Relaxed structures from a DFT study of the asymmetric 26.5° grain boundary (7 -12 4)/(-13 -6 2) (Σ19) in fluorite CoSi2

They can include metastable forms and reference structures, such as a clean host or a free molecule. Learned potentials proposed many of the starting structures, and made any amorphous part.

A form of the boundary (174 Co and 348 Si atoms), relaxed in r2SCAN:
522
Lattice="8.4046 0 0.0086 1.6809 24.3008 0.002 1.7338 -6.6114 32.3253" pbc="T T T"
Si 5.462 18.212 0.026
Co 6.304 4.521 0.074
Si 7.98 2.947 0.18
Si 8.827 15.078 0.203
Co 2.092 13.504 0.295
Si 3.776 11.945 0.374
Si 4.628 24.102 0.364
Si 7.149 8.814 0.521
Co 6.295 22.516 0.475
Co 8.832 7.245 0.614
Si 7.977 20.951 0.564
Si 2.109 5.683 0.718
Si 2.943 17.803 0.765
Si 5.471 2.541 0.898
Si 6.314 14.682 0.934
Co 4.625 16.235 0.86
Co 7.142 0.961 1.002
Si 1.25 11.532 1.121
Si 2.092 23.691 1.099
Co 2.934 9.957 1.191
Si 4.631 8.407 1.261
Si 5.454 20.539 1.313
Si 7.993 5.27 1.441
Co 7.142 18.972 1.401
Co 1.27 3.704 1.546
Si 8.832 17.412 1.504
Si 2.941 2.125 1.633
Co 5.48 12.699 1.737
Si 3.783 14.254 1.675
Si 7.167 11.134 1.834
Si 7.99 23.282 1.823
Co 9.673 21.712 1.925
Si 2.081 7.994 2.032
Si 2.934 20.133 2.031
Co 3.787 6.442 2.105
Si 5.474 4.874 2.187
Co 7.999 15.434 2.321
Si 6.297 16.999 2.254
Si 0.423 1.728 2.355
Si 1.266 13.844 2.414
Co 2.09 0.138 2.475
Si 4.646 10.712 2.522
Co 6.333 9.152 2.642
Si 5.439 22.866 2.569
Si 8.001 7.589 2.732
Si 8.836 19.729 2.75
Si 2.936 4.463 2.92
Co 2.123 18.152 2.897
Co 4.627 2.902 3.006
Si 3.794 16.568 2.977
Si 6.294 1.318 3.102
Si 7.168 13.44 3.114
Si 2.086 10.285 3.293
Co 8.825 11.861 3.271
Si 2.909 22.482 3.327
Si 5.477 7.185 3.464
Si 6.289 19.321 3.494
Co 4.588 20.886 3.451
Si 8.826 4.041 3.645
Co 7.173 5.62 3.565
Si 9.692 16.153 3.701
Si 3.795 0.911 3.793
Co 2.96 14.574 3.818
Co 5.461 -0.663 3.93
Si 4.675 13.039 3.858
Si 8.823 22.08 4.011
Si 7.968 9.9 4.104
Si 2.941 6.784 4.192
Co 1.227 8.315 4.207
Si 3.753 18.914 4.309
Si 6.304 3.644 4.398
Si 7.163 15.79 4.426
Co 5.443 17.363 4.406
Si 1.237 0.525 4.537
Co 7.975 2.071 4.473
Co 3.812 11.025 4.62
Si 2.1 12.596 4.631
Si 5.489 9.505 4.714
Si 6.283 21.696 4.761
Co 7.998 20.091 4.854
Si 8.803 6.344 5.036
Si 9.664 18.515 4.959
Si 3.797 3.266 5.081
Co 2.068 4.805 5.066
Co 6.412 13.781 5.247
Si 4.663 15.33 5.163
Si 7.13 0.103 5.316
Si 8.051 12.158 5.432
Si 2.906 9.085 5.481
Si 3.767 21.202 5.5
Co 2.049 22.814 5.472
Si 6.378 5.944 5.622
Co 4.67 7.544 5.618
Si 7.151 18.115 5.729
Si 1.252 2.793 5.847
Co 8.856 16.524 5.82
Co 3.013 1.298 5.922
Si 2.14 14.828 5.929
Si 4.672 -0.3 6.019
Si 5.46 11.856 6.019
Si 3.782 5.535 6.233
Si 9.62 20.835 6.24
Si 8.835 8.65 6.34
Co 7.072 10.215 6.278
Si 2.168 -0.691 6.482
Co 5.467 4.07 6.514
Si 4.634 17.725 6.478
Si 7.19 2.403 6.576
Si 2.998 11.316 6.624
Si 8.118 14.488 6.616
Co 2.819 19.251 6.604
Si 7.065 20.484 6.762
Si 6.43 8.209 6.858
Co 9.719 12.829 6.908
Co 5.416 22.057 6.944
Si 2.2 17.115 7.011
Si 4.716 2.072 7.204
Si 1.284 4.955 7.217
Co 7.963 6.562 7.341
Si 5.692 14.25 7.318
Co 3.858 15.595 7.364
Co 6.356 0.415 7.489
Si 3.946 8.314 7.58
Co 2.92 21.709 7.644
Si 4.543 20.107 7.727
Co 5.3 6.371 7.832
Co 1.991 9.393 7.8
Si 8.579 10.846 7.835
Si 2.093 1.511 7.936
Si 8.091 17.065 7.883
Co 6.309 18.672 7.918
Co 8.842 2.987 8.038
Si 9.065 22.622 8.032
Co 4.451 12.496 8.068
Si 6.889 4.447 8.166
Si 5.918 10.75 8.243
Si 4.904 -1.024 8.487
Si 1.382 7.202 8.525
Si 5.579 16.528 8.464
Si 3.388 5.392 8.68
Si 2.271 -0.765 8.827
Co 7.424 15.089 8.763
Si 1.994 18.692 8.752
Co 7.217 21.132 8.838
Si 2.484 11.66 8.872
Si 8.048 0.766 9.04
Co 4.803 3.623 8.998
Si 8.685 13.081 8.964
Co 4.01 9.923 9.197
Si 2.85 16.251 9.269
Si 7.077 6.952 9.366
Si 8.064 19.096 9.413
Si 5.577 1.36 9.515
Co 8.506 5.152 9.534
Si 6.184 13.234 9.533
Co 8.803 -1.409 9.737
Si 4.639 7.695 9.804
Si 3.779 13.936 9.808
Si 3.207 2.2 9.93
Co 7.391 11.34 9.864
Si 5.605 19.836 9.882
Si 2.999 20.832 9.977
Si 2.22 8.74 10.111
Si 9.438 15.028 10.226
Co 6.355 17.68 10.205
Co 3.876 -0.026 10.265
Si 8.89 2.953 10.31
Co 2.725 6.52 10.457
Si 8.025 9.311 10.549
Si 8.858 21.464 10.454
Si 6.403 3.663 10.603
Co 1.928 12.892 10.648
Si 4.698 -2.14 10.808
Si 5.572 10.072 10.808
Co 9.822 19.34 10.805
Si 7.112 15.696 10.914
Si 3.822 4.424 10.98
Co 7.231 1.589 11.071
Si 4.604 16.457 11.069
Co 6.37 7.919 11.225
Si 2.996 10.836 11.228
Si 2.163 -1.328 11.266
Co 5.392 14.318 11.421
Si 1.338 5.081 11.478
Si 2.115 17.275 11.492
Si 8.011 -0.532 11.601
Co 4.653 20.828 11.598
Si 7.3 5.848 11.67
Si 8.84 11.538 11.664
Co 2.194 2.997 11.791
Si 8.041 18.018 11.761
Si 5.542 0.185 11.9
Si 6.383 12.269 11.885
Co 9.706 9.469 12.025
Si 4.589 6.641 12.082
Si 5.506 18.716 12.143
Si 3.018 0.901 12.265
Si 3.698 13.045 12.282
Co 8.874 15.915 12.25
Co 6.331 -1.933 12.378
Co 5.54 4.591 12.478
Si 2.119 7.383 12.527
Si 2.991 19.528 12.503
Si 8.904 1.684 12.668
Co 4.678 10.992 12.727
Si 9.676 13.819 12.686
Si 8.894 20.275 12.804
Si 8.016 8.113 12.875
Si 6.353 2.457 13.018
Co 3.811 17.412 12.955
Co 1.321 -0.401 13.144
Si 7.127 14.543 13.081
Si 5.518 8.881 13.197
Si 6.335 21.033 13.214
Co 8.863 6.005 13.325
Si 3.873 3.201 13.369
Si 4.635 15.298 13.411
Co 7.992 12.482 13.519
Si 2.146 -2.521 13.58
Si 2.993 9.653 13.592
Co 7.199 18.95 13.654
Co 4.692 1.093 13.822
Si 1.344 3.915 13.769
Si 2.128 16.076 13.825
Si 8.025 -1.753 13.941
Co 3.829 7.548 14.014
Si 8.861 10.385 13.98
Si 7.177 4.692 14.124
Co 2.957 13.971 14.232
Si 8.014 16.844 14.172
Si 5.514 -1.004 14.324
Si 6.324 11.142 14.34
Co 10.541 20.451 14.404
Si 4.686 5.453 14.473
Si 5.507 17.608 14.515
Co 8.037 2.618 14.576
Si 3.016 -0.242 14.678
Si 3.828 11.888 14.693
Co 7.177 9.053 14.786
Si 2.153 6.204 14.874
Si 2.966 18.352 14.888
Co 6.314 15.511 14.973
Co 3.822 -2.345 15.138
Si 8.865 0.516 15.06
Si 9.677 12.652 15.082
Si 8.032 6.966 15.248
Si 8.864 19.11 15.242
Co 3.023 4.109 15.306
Si 6.362 1.262 15.399
Co 2.14 10.556 15.52
Si 7.16 13.413 15.456
Si 5.502 7.707 15.599
Si 6.354 19.86 15.612
Co 9.691 17.012 15.729
Si 3.855 2.013 15.772
Si 4.643 14.159 15.802
Co 7.192 -0.837 15.889
Co 6.356 5.617 16.05
Si 2.991 8.463 15.966
Si 3.823 20.62 15.973
Si 1.328 2.782 16.144
Si 10.524 14.907 16.18
Co 5.496 12.073 16.274
Si 8.03 -2.931 16.35
Si 8.861 9.226 16.358
Co 4.66 18.527 16.434
Si 7.209 3.531 16.522
Co 2.162 0.678 16.594
Si 7.998 15.677 16.552
Si 5.499 -2.17 16.712
Si 6.35 9.983 16.725
Co 9.712 7.134 16.804
Si 4.692 4.276 16.868
Si 5.49 16.428 16.924
Co 8.83 13.581 17.018
Si 2.988 -1.421 17.082
Si 3.82 10.723 17.076
Si 2.176 5.038 17.242
Co 8.03 20.035 17.186
Si 2.988 17.174 17.263
Si 8.886 -0.663 17.436
Co 5.539 2.179 17.35
Si 9.699 11.486 17.449
Co 4.676 8.636 17.538
Si 8.025 5.802 17.63
Si 8.836 17.931 17.646
Co 3.815 15.072 17.747
Si 6.345 0.082 17.809
Co 1.311 -2.761 17.919
Si 7.166 12.236 17.851
Si 5.528 6.547 17.984
Si 6.338 18.693 17.999
Co 8.895 3.719 18.092
Si 3.838 0.845 18.151
Si 4.676 12.998 18.199
Si 2.992 7.304 18.343
Co 8.023 10.141 18.309
Si 3.827 19.442 18.382
Si 9.724 1.614 18.498
Co 7.161 16.596 18.502
Si 10.509 13.775 18.555
Co 4.653 -1.261 18.67
Si 8.86 8.037 18.732
Si 9.706 20.21 18.743
Co 3.86 5.208 18.805
Si 7.217 2.392 18.912
Co 2.989 11.684 18.998
Si 7.979 14.489 18.954
Si 5.517 -3.343 19.109
Si 6.334 8.808 19.127
Si 4.726 3.147 19.243
Co 10.532 18.091 19.18
Si 5.499 15.233 19.306
Co 8.041 0.277 19.368
Si 3.836 9.576 19.448
Si 2.958 -2.586 19.519
Si 2.176 3.871 19.638
Co 7.174 6.698 19.596
Si 2.948 16.006 19.655
Si 8.861 -1.838 19.82
Si 9.733 10.307 19.796
Co 6.313 13.098 19.845
Co 5.521 19.623 19.945
Si 8.155 4.645 20.042
Co 2.978 1.775 20.073
Si 8.834 16.789 20.058
Si 6.347 -1.027 20.181
Si 7.263 11.049 20.242
Co 2.146 8.221 20.298
Si 5.469 5.421 20.439
Si 6.31 17.504 20.423
Co 9.658 14.693 20.533
Si 3.811 -0.329 20.563
Co 7.2 -3.138 20.726
Si 3.012 6.152 20.66
Si 4.552 11.842 20.654
Si 3.841 18.222 20.723
Si 9.738 0.415 20.832
Si 10.514 12.609 20.846
Co 6.46 3.371 20.902
Si 8.856 6.854 21.095
Co 5.482 9.771 21.098
Si 9.69 19.018 21.057
Si 7.249 1.232 21.254
Si 8.03 13.266 21.343
Co 4.621 16.101 21.253
Si 4.74 1.994 21.41
Co 2.03 -1.651 21.519
Si 6.281 7.618 21.515
Si 7.154 19.83 21.515
Co 9.924 4.798 21.676
Si 5.45 14.027 21.721
Si 3.828 8.378 21.774
Si 2.995 -3.774 21.87
Co 9.127 11.17 21.867
Si 2.963 14.737 22.013
Co 5.497 0.009 22.118
Si 2.414 2.662 22.097
Co 7.976 17.716 22.059
Si 9.632 8.95 22.212
Si 8.853 -3.142 22.347
Si 6.247 -2.146 22.442
Si 8.645 15.49 22.394
Si 8.073 3.754 22.516
Co 4.461 6.35 22.46
Si 7.213 9.995 22.52
Co 3.05 19.099 22.587
Si 5.668 4.456 22.791
Co 3.346 12.537 22.789
Si 6.275 16.33 22.808
Si 3.788 -1.406 22.91
Si 4.775 10.738 22.957
Si 9.002 1.439 23.055
Co 7.842 7.766 23.127
Co 7.049 14.066 23.326
Si 3.804 16.924 23.284
Si 3.167 4.609 23.359
Co 4.636 -3.443 23.486
Si 9.368 6.03 23.451
Si 9.581 18.455 23.497
Si 9.858 -1.003 23.572
Co 4.428 2.6 23.561
Si 8.464 12.298 23.644
Si 10.471 10.488 23.799
Si 6.948 18.714 23.836
Si 6.273 1.162 23.859
Si 5.934 6.94 24.08
Si 4.963 13.242 24.158
Si 2.788 -4.932 24.292
Co 7.402 5.194 24.256
Co 3.011 14.703 24.285
Co 5.544 -0.983 24.405
Si 3.762 0.625 24.441
Si 9.76 16.178 24.388
Si 3.273 6.844 24.489
Co 9.861 8.297 24.523
Co 6.552 11.319 24.492
Si 7.309 -2.417 24.596
Co 8.932 -4.019 24.679
Si 7.906 9.376 24.744
Co 5.496 17.274 24.834
Co 7.994 2.095 24.959
Si 6.16 3.44 25.006
Co 3.89 11.127 24.982
Si 10.568 12.735 25.106
Si 7.136 15.618 25.12
Si 9.652 0.575 25.313
Co 6.436 -4.367 25.38
Co 2.133 4.861 25.416
Si 5.422 9.481 25.465
Si 4.787 -2.795 25.562
Co 9.034 -1.561 25.719
Si 3.734 3.202 25.707
Si 8.854 6.374 25.699
Si 4.663 15.286 25.747
Si 7.219 -0.036 25.845
Co 6.386 13.62 25.81
Si 9.684 18.38 25.842
Co 4.78 7.475 26.045
Si 3.017 9.039 25.984
Si 2.232 -3.145 26.083
Si 8.07 12.155 26.09
Si 6.392 5.833 26.305
Si 7.18 17.989 26.305
Si 9.712 2.861 26.394
Co 8.839 16.392 26.402
Co 2.996 1.166 26.504
Si 10.6 14.896 26.477
Si 4.702 -0.425 26.594
Co 7.182 10.146 26.705
Si 5.474 11.745 26.701
Si 8.086 -3.512 26.824
Si 8.946 8.605 26.843
Co 9.803 -5.124 26.851
Si 3.801 5.532 26.892
Si 4.722 17.586 27.008
Co 5.44 3.908 27.077
Si 7.189 2.36 27.161
Si 8.055 14.424 27.242
Si 3.049 11.346 27.288
Co 9.784 12.885 27.257
Si 2.188 -0.825 27.365
Co 3.854 -2.402 27.47
Si 5.569 -4.006 27.563
Si 6.364 8.185 27.609
Si 9.752 5.093 27.692
Co 8.04 6.665 27.704
Si 10.615 17.164 27.786
Co 6.409 0.327 27.918
Si 4.689 1.9 27.897
Si 5.548 14.045 27.925
Co 3.878 15.619 27.851
Si 8.099 -1.225 28.014
Co 10.626 9.375 28.116
Si 8.911 10.906 28.131
Si 3.884 7.79 28.219
Si 3.029 -4.39 28.313
Co 6.391 18.352 28.394
Co 8.892 3.116 28.506
Si 7.178 4.65 28.466
Si 8.057 16.779 28.531
Si 2.161 1.537 28.623
Si 3.027 13.649 28.679
Si 5.564 -1.631 28.83
Co 4.679 12.069 28.759
Co 7.264 -3.196 28.873
Si 6.375 10.505 28.86
Si 8.943 -4.792 28.997
Si 9.766 7.404 29.031
Co 3.027 5.829 29.052
Si 4.684 4.25 29.21
Si 5.558 16.372 29.221
Si 8.059 1.122 29.347
Co 7.226 14.788 29.317
Co 9.729 -0.462 29.427
Si 8.916 13.227 29.403
Si 3.016 -2.04 29.573
Si 3.852 10.101 29.592
Co 5.519 8.538 29.681
Si 6.413 -5.177 29.755
Si 7.207 6.977 29.801
Co 9.762 17.551 29.849
Si 10.587 3.846 29.91
Co 3.853 2.256 30.003
Si 11.429 15.962 29.968
Si 5.555 0.691 30.069
Si 6.378 12.816 30.136
Co 8.065 11.247 30.219
Si 8.918 -2.443 30.293
Si 9.771 9.696 30.292
Co 2.179 -4.022 30.398
Si 3.862 -5.593 30.5
Si 4.685 6.555 30.49
Si 8.069 3.436 30.648
Co 6.373 4.991 30.586
Si 8.911 15.565 30.69
Si 3.02 0.277 30.82
Co 10.582 13.986 30.778
Co 4.71 -1.282 30.922
Si 3.859 12.419 30.883
Si 6.398 -2.85 31.011
Co 8.919 7.733 31.133
Si 7.221 9.283 31.063
Si 9.76 -6.001 31.224
Si 10.602 6.158 31.203
Co 4.71 16.728 31.321
Si 5.538 3.008 31.39
Si 6.381 15.149 31.426
Co 7.228 1.455 31.464
Si 8.909 -0.114 31.559
Si 9.743 12.007 31.606
Co 3.02 10.445 31.71
Co 5.557 -4.827 31.848
Si 3.875 -3.261 31.759
Si 4.703 8.876 31.802
Si 8.077 5.745 31.949
Si 7.224 -6.413 31.96
Co 9.76 4.186 32.029
Si 3.025 2.612 32.121
Si 3.873 14.743 32.143
Co 5.548 13.169 32.25
Si 6.39 -0.522 32.298
